Relaxed point defects in TiVB2C (R-3m)

Each is one defect in a periodic cell, named by the atoms that it adds and removes. Nearby atoms may have rearranged, and its site needn't be the most stable one. Unless it was free, the lattice is the bulk crystal's, which may come from another functional.

Cu in place of one Ti atom (B36C18CuTi17V18), relaxed in r2SCAN:
90
Lattice="8.9533 0 0 -4.4766 -7.7538 0 -16.4144 -6.0307 -11.2285" pbc="T T T"
Cu -20.886 -13.782 -11.227
Ti -14.925 -8.603 -11.227
Ti -11.935 -8.613 -11.225
B -16.411 -12.921 -9.638
B -17.907 -12.062 -9.606
B -14.915 -12.062 -9.606
B -11.934 -12.07 -9.582
B -14.919 -10.337 -9.637
B -11.934 -10.343 -9.628
B -8.949 -10.338 -9.638
B -16.411 -9.471 -9.606
B -13.427 -9.476 -9.605
B -10.442 -9.476 -9.605
B -7.458 -7.75 -9.606
B -13.432 -7.75 -9.629
B -10.437 -7.75 -9.628
B -14.927 -6.886 -9.581
B -11.935 -6.891 -9.605
B -8.942 -6.886 -9.582
B -8.947 -5.17 -9.606
B -5.968 -5.169 -9.605
V -13.444 -11.191 -8.065
V -10.424 -11.192 -8.064
V -7.456 -11.2 -8.077
V -11.934 -8.614 -8.058
V -8.946 -8.633 -8.064
V -5.968 -8.634 -8.065
V -10.458 -6.019 -8.065
V -4.458 -6.018 -8.065
V -7.457 -6.03 -8.026
C -11.935 -10.335 -6.886
C -8.956 -10.334 -6.884
C -5.96 -10.334 -6.88
C -10.445 -7.753 -6.887
C -7.458 -7.756 -6.884
C -4.472 -7.754 -6.89
C -8.954 -5.166 -6.884
C -5.963 -5.166 -6.884
C -2.981 -5.174 -6.88
Ti -10.441 -9.477 -5.606
Ti -7.46 -9.479 -5.613
Ti -4.474 -9.478 -5.612
Ti -8.953 -6.892 -5.615
Ti -5.966 -6.891 -5.613
Ti -2.979 -6.889 -5.612
Ti -7.459 -4.303 -5.615
Ti -4.472 -4.303 -5.613
Ti -1.492 -4.305 -5.621
C -8.951 -8.607 -4.347
C -5.97 -8.615 -4.342
C -2.978 -8.616 -4.342
C -7.461 -6.028 -4.336
C -4.474 -6.025 -4.342
C -1.488 -6.028 -4.34
C -5.973 -3.447 -4.347
C -2.976 -3.448 -4.343
C 0.003 -3.447 -4.34
V -7.475 -7.764 -3.161
V -4.475 -7.751 -3.2
V -1.474 -7.762 -3.162
V 0.001 -5.167 -3.168
V -5.964 -5.148 -3.161
V -2.986 -5.148 -3.163
V -1.508 -2.589 -3.163
V 1.511 -2.591 -3.162
V -4.476 -2.582 -3.149
B -5.965 -8.612 -1.621
B -2.985 -8.612 -1.621
B -2.99 -6.895 -1.645
B 0.002 -6.891 -1.622
B 2.995 -6.895 -1.646
B -4.475 -6.031 -1.621
B -1.495 -6.031 -1.598
B 1.5 -6.032 -1.598
B -1.49 -4.306 -1.622
B 1.495 -4.306 -1.622
B 4.479 -4.31 -1.621
B -2.983 -3.444 -1.589
B 0.002 -3.439 -1.598
B 2.987 -3.444 -1.589
B 0.002 -1.712 -1.644
B 2.983 -1.719 -1.62
B 5.975 -1.719 -1.621
B 4.479 -0.86 -1.589
Ti 1.507 -7.752 0.001
Ti -2.987 -5.177 0.001
Ti 0.003 -5.168 -0.002
Ti 2.993 -5.178 0.001
Ti -1.484 -2.574 0.001
Ti 2.975 0.001 0.001

Cu in place of one V atom (B36C18CuTi18V17), relaxed in r2SCAN:
90
Lattice="8.9533 0 0 -4.4766 -7.7538 0 -16.4144 -6.0307 -11.2285" pbc="T T T"
B -16.414 -12.921 -9.651
B -14.924 -10.34 -9.651
B -8.951 -10.34 -9.651
B -13.433 -12.921 -9.641
B -10.442 -12.921 -9.641
B -17.907 -12.062 -9.628
B -14.921 -12.062 -9.628
B -11.938 -12.062 -9.629
B -11.937 -10.342 -9.627
B -16.414 -9.476 -9.628
B -13.428 -9.476 -9.617
B -10.447 -9.476 -9.618
B -13.433 -7.752 -9.626
B -10.442 -7.752 -9.627
B -7.461 -7.757 -9.641
B -14.922 -6.892 -9.63
B -11.938 -6.894 -9.617
B -8.953 -6.892 -9.629
V -7.46 -11.201 -8.083
V -11.937 -8.616 -8.07
V -13.458 -11.203 -8.047
V -10.415 -11.204 -8.047
V -8.935 -8.639 -8.047
V -5.985 -8.64 -8.046
V -10.457 -6.004 -8.047
V -4.463 -6.004 -8.046
Cu -7.461 -6.031 -7.863
C -11.938 -10.343 -6.892
C -8.95 -10.34 -6.88
C -5.971 -10.341 -6.879
C -10.441 -7.751 -6.892
C -7.461 -7.828 -6.874
C -4.481 -7.751 -6.891
C -2.984 -5.166 -6.879
C -9.017 -5.132 -6.874
C -5.904 -5.132 -6.874
Ti -10.446 -9.476 -5.612
Ti -7.461 -9.492 -5.597
Ti -4.475 -9.476 -5.609
Ti -8.959 -6.897 -5.626
Ti -5.962 -6.896 -5.622
Ti -2.984 -6.894 -5.609
Ti -7.46 -4.301 -5.626
Ti -4.463 -4.3 -5.597
Ti -1.505 -4.3 -5.598
C -8.957 -8.614 -4.342
C -5.965 -8.614 -4.339
C -2.984 -8.616 -4.346
C -7.461 -6.031 -4.346
C -4.475 -6.035 -4.339
C -1.493 -6.035 -4.337
C -5.972 -3.443 -4.342
C -2.985 -3.446 -4.332
C 0.003 -3.443 -4.337
V -7.464 -7.753 -3.164
V -4.483 -7.75 -3.16
V -1.487 -7.756 -3.166
V -5.971 -5.167 -3.164
V -2.99 -5.174 -3.162
V 0.005 -5.172 -3.167
V -4.484 -2.58 -3.158
V -1.491 -2.577 -3.162
V 1.497 -2.588 -3.166
B -2.985 -8.615 -1.605
B 0 -8.612 -1.603
B -2.984 -6.893 -1.62
B 0 -6.892 -1.627
B 2.983 -6.892 -1.621
B -4.478 -6.031 -1.601
B -1.493 -6.031 -1.605
B 1.492 -6.031 -1.603
B -1.491 -4.308 -1.626
B 1.492 -4.308 -1.627
B 4.476 -4.308 -1.623
B -2.983 -3.447 -1.606
B 0 -3.446 -1.605
B 2.982 -3.447 -1.603
B 0 -1.723 -1.62
B 2.984 -1.723 -1.622
B 5.969 -1.722 -1.623
B -1.492 -0.86 -1.601
Ti -4.476 -7.754 -0.018
Ti -2.986 -5.167 -0.006
Ti -0.001 -5.169 -0.013
Ti 2.986 -5.167 -0.005
Ti -1.495 -2.584 -0.006
Ti 1.495 -2.584 -0.006
Ti 4.476 -2.584 -0.008
Ti 2.985 -0.003 -0.006
Ti 5.968 -0.003 -0.005

Cu in place of one B atom (B35C18CuTi18V18), relaxed in r2SCAN:
90
Lattice="8.9533 0 0 -4.4766 -7.7538 0 -16.4144 -6.0307 -11.2285" pbc="T T T"
Ti -16.448 -11.177 -11.192
Ti -13.39 -11.177 -11.194
Ti -10.443 -11.194 -11.216
Ti -14.919 -8.602 -11.209
Ti -11.931 -8.616 -11.217
Ti -8.954 -8.616 -11.216
Ti -10.442 -6.072 -11.194
Ti -13.438 -6.035 -11.209
Ti -7.448 -6.035 -11.21
B -16.411 -12.923 -9.629
B -13.426 -12.922 -9.631
B -17.906 -12.062 -9.599
B -14.919 -12.06 -9.627
B -11.933 -12.062 -9.599
B -14.918 -10.337 -9.629
B -11.934 -10.337 -9.623
B -8.95 -10.337 -9.622
B -16.411 -9.472 -9.599
B -13.427 -9.473 -9.597
B -10.443 -9.475 -9.592
B -13.425 -7.753 -9.615
B -10.442 -7.753 -9.623
B -7.458 -7.752 -9.615
B -14.919 -6.891 -9.595
B -11.937 -6.893 -9.597
B -8.947 -6.892 -9.599
B -5.966 -5.168 -9.615
V -13.42 -11.2 -8.067
V -10.447 -11.194 -8.063
V -7.456 -11.2 -8.064
V -11.927 -8.618 -8.059
V -8.957 -8.612 -8.063
V -5.961 -8.612 -8.058
V -10.438 -6.035 -8.067
V -7.459 -6.029 -8.061
V -4.473 -6.034 -8.058
C -11.935 -10.345 -6.887
C -8.948 -10.338 -6.89
C -5.967 -10.337 -6.893
C -10.436 -7.748 -6.887
C -7.457 -7.749 -6.887
C -4.48 -7.749 -6.889
C -8.948 -5.169 -6.888
C -5.968 -5.17 -6.887
C -2.982 -5.167 -6.893
Ti -10.44 -9.477 -5.612
Ti -7.459 -9.483 -5.635
Ti -4.477 -9.477 -5.614
Ti -8.948 -6.889 -5.614
Ti -5.97 -6.889 -5.608
Ti -2.981 -6.887 -5.613
Ti -7.458 -4.309 -5.614
Ti -4.468 -4.302 -5.635
Ti -1.495 -4.303 -5.638
C -8.949 -8.623 -4.354
C -5.968 -8.623 -4.354
C -4.467 -6.023 -4.354
C -1.498 -6.023 -4.353
C -5.957 -3.441 -4.354
C -2.982 -3.445 -4.35
C -0.007 -3.44 -4.353
C -2.982 -8.614 -4.35
C -7.458 -6.029 -4.283
V -7.461 -7.865 -3.226
V -4.45 -7.766 -3.161
V -1.518 -7.766 -3.161
V -2.984 -5.159 -3.157
V -5.87 -5.109 -3.226
V -0.097 -5.11 -3.227
V -4.47 -2.586 -3.156
V -1.498 -2.585 -3.157
V 1.493 -2.552 -3.161
Cu 1.494 -6.028 -1.684
B -5.843 -6.962 -1.617
B -0.122 -6.962 -1.617
B -2.982 -6.889 -1.617
B -4.452 -6.027 -1.594
B -1.513 -6.027 -1.594
B -1.492 -4.305 -1.619
B 4.481 -4.305 -1.618
B 1.495 -4.162 -1.617
B -2.982 -3.444 -1.588
B -0.011 -3.425 -1.594
B 2.999 -3.425 -1.593
B 0.001 -1.722 -1.617
B 2.987 -1.722 -1.616
B 5.971 -1.724 -1.618
B -1.48 -0.88 -1.594
B 1.494 -0.859 -1.585
B 4.468 -0.881 -1.593

Cu in place of one C atom (B36C17CuTi18V18), relaxed in r2SCAN:
90
Lattice="8.9533 0 0 -4.4766 -7.7538 0 -16.4144 -6.0307 -11.2285" pbc="T T T"
Ti -10.446 -11.202 -11.211
Ti -14.922 -8.615 -11.22
Ti -11.94 -8.614 -11.21
Ti -8.951 -8.614 -11.211
Ti -13.43 -6.031 -11.22
Ti -7.461 -6.031 -11.223
B -16.413 -12.922 -9.637
B -13.431 -12.922 -9.635
B -10.446 -12.923 -9.633
B -17.903 -12.061 -9.613
B -14.923 -12.061 -9.625
B -11.94 -12.062 -9.612
B -14.922 -10.34 -9.637
B -11.939 -10.341 -9.626
B -8.951 -10.34 -9.632
B -16.413 -9.479 -9.613
B -13.431 -9.478 -9.611
B -10.445 -9.477 -9.61
B -13.431 -7.753 -9.628
B -10.444 -7.751 -9.626
B -7.461 -7.754 -9.633
B -14.923 -6.892 -9.611
B -11.937 -6.89 -9.611
B -8.954 -6.89 -9.612
V -13.445 -11.204 -8.084
V -10.432 -11.202 -8.08
V -7.457 -11.202 -8.073
V -11.937 -8.616 -8.054
V -8.945 -8.626 -8.08
V -5.977 -8.627 -8.083
V -10.45 -6.016 -8.084
V -7.46 -6.032 -8.063
V -4.471 -6.018 -8.083
C -11.938 -10.321 -6.905
C -8.946 -10.343 -6.893
C -5.976 -10.343 -6.893
C -10.461 -7.763 -6.905
C -7.461 -7.762 -6.905
C -4.46 -7.763 -6.907
C -8.96 -5.165 -6.904
C -5.962 -5.165 -6.905
C -2.984 -5.161 -6.893
Ti -9.045 -6.945 -5.739
Ti -5.876 -6.946 -5.739
Ti -7.461 -4.201 -5.739
Ti -10.437 -9.482 -5.596
Ti -7.461 -9.475 -5.613
Ti -4.486 -9.483 -5.6
Ti -2.984 -6.882 -5.6
Ti -4.479 -4.309 -5.613
Ti -1.49 -4.309 -5.613
C -8.949 -8.627 -4.347
C -5.974 -8.627 -4.348
C -2.985 -8.615 -4.329
C -4.469 -6.02 -4.348
C -1.501 -6.02 -4.348
C -5.956 -3.444 -4.347
C -2.984 -3.446 -4.344
C -0.013 -3.444 -4.348
Cu -7.461 -6.031 -4.187
V -4.487 -7.748 -3.162
V -1.485 -7.749 -3.161
V -2.985 -5.171 -3.153
V -4.481 -2.582 -3.152
V -1.49 -2.583 -3.153
V 1.491 -2.593 -3.161
V -7.462 -7.975 -3.089
V -5.778 -5.058 -3.089
V -0.192 -5.059 -3.09
B 1.492 -6.03 -1.729
B -2.985 -6.896 -1.605
B -0.004 -6.894 -1.633
B 2.988 -6.894 -1.634
B -4.465 -6.035 -1.572
B -1.504 -6.035 -1.574
B -1.506 -4.3 -1.589
B 1.492 -4.303 -1.633
B 4.49 -4.299 -1.587
B -2.985 -3.446 -1.568
B -0.002 -3.433 -1.574
B 2.986 -3.433 -1.572
B 0.003 -1.721 -1.605
B 2.982 -1.721 -1.604
B 5.969 -1.739 -1.587
B -1.483 -0.869 -1.572
B 1.492 -0.862 -1.593
B 4.466 -0.87 -1.572
Ti 1.492 -7.745 -0.006
Ti 0.008 -5.174 -0.004
Ti 2.977 -5.174 -0.006
